Relaxed structures from a DFT study of gaseous SiF(NH3); name: amminefluorosilicon

They can include metastable forms and fragments. An ion may have rearranged or come apart. Learned potentials proposed many of the starting structures.

The neutral form of SiF(NH3) (1 F, 3 H, 1 N and 1 Si atoms, doublet), relaxed in ωB97X-D3(BJ):
6
pbc="F F F"
Si 0.376 -0.796 1.349
F -1.132 -0.181 1.678
N 0.219 0.124 -0.523
H -0.587 -0.251 -1.015
H 1.047 -0.019 -1.093
H 0.077 1.122 -0.396

The cation of SiF(NH3) (1 F, 3 H, 1 N and 1 Si atoms, charge +1, singlet), relaxed in ωB97X-D3(BJ):
6
pbc="F F F"
Si 0.254 -0.695 1.363
F -1.2 -0.129 1.618
N 0.252 0.088 -0.486
H -0.548 -0.258 -1.024
H 1.097 -0.112 -1.024
H 0.145 1.106 -0.447

The anion of SiF(NH3) (1 F, 3 H, 1 N and 1 Si atoms, charge -1, triplet), relaxed in ωB97X-D3(BJ):
6
pbc="F F F"
Si -0.269 -2.314 1.117
F -0.782 -0.75 1.582
N 0.198 1.065 -0.742
H -0.104 0.403 -1.451
H -0.232 0.719 0.114
H 1.189 0.877 -0.619
